Relaxed structures: Fm-3m ScN(100) on Pm-3m Na3OCl(100)

2 cells of ScN(100) on 1 of Na3OCl(100), with [010] along [010]; the film is strained by −1.6% and −1.6% in the plane and +0.9% along its normal. The learned potential PET-MAD placed the film on the substrate, for up to three pairs of terminations. DFT then relaxed up to 6 Å on each side of the interface, with the rest of the substrate held and the rest of the film rigid, and the same atoms of each slab alone.

The interface (5 Cl, 20 N, 15 Na, 5 O and 20 Sc atoms), relaxed in r2SCAN+rVV10:
65
Lattice="4.4327 0 0 0 4.4327 0 0 0 56" pbc="T T F"
Na 2.217 2.217 6.752
Cl 4.425 0.002 6.858
Na 2.204 0.002 8.949
O 2.216 2.218 8.929
Na 4.432 2.222 8.944
Na 2.211 2.21 11.149
Cl 4.429 0.008 11.154
Na 2.216 0 13.362
Na 0 2.216 13.362
O 2.216 2.216 13.362
Cl 0 0 15.578
Na 2.216 2.216 15.578
Na 2.216 0 17.795
Na 0 2.216 17.795
O 2.216 2.216 17.795
Cl 0 0 20.011
Na 2.216 2.216 20.011
Na 2.216 0 22.227
Na 0 2.216 22.227
O 2.216 2.216 22.227
Cl 4.428 0.001 24.431
Na 2.215 2.21 24.437
O 2.209 2.214 26.647
Na 4.426 2.213 26.612
Na 2.208 4.43 26.612
Sc 2.208 2.214 28.833
N 4.425 2.214 29.022
N 2.208 4.43 29.022
Sc 4.424 4.43 29.169
N 2.208 2.214 31.308
Sc 4.424 2.214 31.276
Sc 2.208 4.43 31.276
N 4.424 4.43 31.259
Sc 2.208 2.214 33.521
N 4.424 2.214 33.539
N 2.208 4.43 33.539
Sc 4.424 4.43 33.559
N 2.208 2.214 35.799
Sc 4.424 2.214 35.799
Sc 2.208 4.43 35.799
N 4.424 4.43 35.799
Sc 2.208 2.214 38.072
N 4.424 2.214 38.072
N 2.208 4.43 38.072
Sc 4.424 4.43 38.072
N 2.208 2.214 40.345
Sc 4.424 2.214 40.345
Sc 2.208 4.43 40.345
N 4.424 4.43 40.345
Sc 2.208 2.214 42.618
N 4.424 2.214 42.618
N 2.208 4.43 42.618
Sc 4.424 4.43 42.618
N 2.208 2.214 44.891
Sc 4.424 2.214 44.891
Sc 2.208 4.43 44.891
N 4.424 4.43 44.891
Sc 2.21 2.213 47.122
N 4.424 2.214 47.138
N 2.207 4.43 47.138
Sc 4.426 4.43 47.122
N 2.209 2.214 49.34
Sc 4.425 2.212 49.316
Sc 2.208 4.428 49.316
N 4.425 4.43 49.34

The strained slab of Fm-3m ScN(100) alone (20 N and 20 Sc atoms), relaxed in r2SCAN+rVV10:
40
Lattice="4.4327 0 0 0 4.4327 0 0 0 33.6" pbc="T T F"
N 4.421 2.215 6.647
N 2.205 4.431 6.647
Sc 2.205 2.214 6.651
Sc 4.421 4.43 6.651
N 2.205 2.214 8.848
N 4.421 4.431 8.848
Sc 4.421 2.214 8.855
Sc 2.205 4.431 8.855
Sc 2.205 2.214 11.117
N 4.421 2.215 11.116
N 2.205 4.431 11.116
Sc 4.421 4.431 11.117
N 2.205 2.214 13.371
Sc 4.421 2.214 13.371
Sc 2.205 4.431 13.371
N 4.421 4.431 13.371
Sc 2.205 2.214 15.644
N 4.421 2.214 15.644
N 2.205 4.431 15.644
Sc 4.421 4.431 15.644
N 2.205 2.214 17.917
Sc 4.421 2.214 17.917
Sc 2.205 4.431 17.917
N 4.421 4.431 17.917
Sc 2.205 2.214 20.19
N 4.421 2.214 20.19
N 2.205 4.431 20.19
Sc 4.421 4.431 20.19
N 2.205 2.214 22.463
Sc 4.421 2.214 22.463
Sc 2.205 4.431 22.463
N 4.421 4.431 22.463
Sc 2.207 2.214 24.694
N 4.421 2.215 24.71
N 2.204 4.431 24.71
Sc 4.423 4.431 24.694
N 2.206 2.214 26.912
Sc 4.422 2.212 26.888
Sc 2.205 4.429 26.888
N 4.422 4.431 26.912

The interface (5 Cl, 20 N, 15 Na, 5 O and 20 Sc atoms), relaxed in r2SCAN+rVV10:
65
Lattice="4.4327 0 0 0 4.4327 0 0 0 56" pbc="T T F"
Na 2.219 0 6.552
Na 0.001 2.216 6.554
O 2.213 2.216 6.59
Cl 4.425 0.006 8.752
Na 2.211 2.211 8.802
Na 2.216 0 11.021
Na 0 2.216 11.021
O 2.216 2.216 11.021
Cl 0 0 13.237
Na 2.216 2.216 13.237
Na 2.216 0 15.453
Na 0 2.216 15.453
O 2.216 2.216 15.453
Cl 0 0 17.67
Na 2.216 2.216 17.67
Na 2.216 0 19.886
Na 0 2.216 19.886
O 2.216 2.216 19.886
Na 2.228 2.212 22.099
Cl 0.012 4.43 22.087
O 2.241 2.218 24.316
Na 0.025 2.254 24.316
Na 2.239 4.42 24.253
Cl 0.034 0.222 26.337
Na 2.249 1.823 26.5
Sc 0.06 0.968 29.203
N 2.276 0.999 29.213
N 0.061 3.163 29.306
Sc 2.277 3.204 29.328
N 0.061 0.968 31.476
Sc 2.277 0.978 31.479
Sc 0.061 3.189 31.476
N 2.278 3.197 31.469
Sc 0.062 0.974 33.729
N 2.278 0.976 33.729
N 0.062 3.189 33.746
Sc 2.278 3.191 33.744
N 0.063 0.974 35.99
Sc 2.279 0.974 35.99
Sc 0.063 3.19 35.99
N 2.279 3.19 35.99
Sc 0.063 0.974 38.263
N 2.279 0.974 38.263
N 0.063 3.19 38.263
Sc 2.279 3.19 38.263
N 0.063 0.974 40.536
Sc 2.279 0.974 40.536
Sc 0.063 3.19 40.536
N 2.279 3.19 40.536
Sc 0.063 0.974 42.809
N 2.279 0.974 42.809
N 0.063 3.19 42.809
Sc 2.279 3.19 42.809
N 0.063 0.974 45.082
Sc 2.279 0.974 45.082
Sc 0.063 3.19 45.082
N 2.279 3.19 45.082
Sc 0.065 0.973 47.313
N 2.279 0.974 47.329
N 0.062 3.19 47.329
Sc 2.281 3.19 47.313
N 0.064 0.974 49.531
Sc 2.28 0.972 49.507
Sc 0.063 3.188 49.507
N 2.28 3.19 49.531
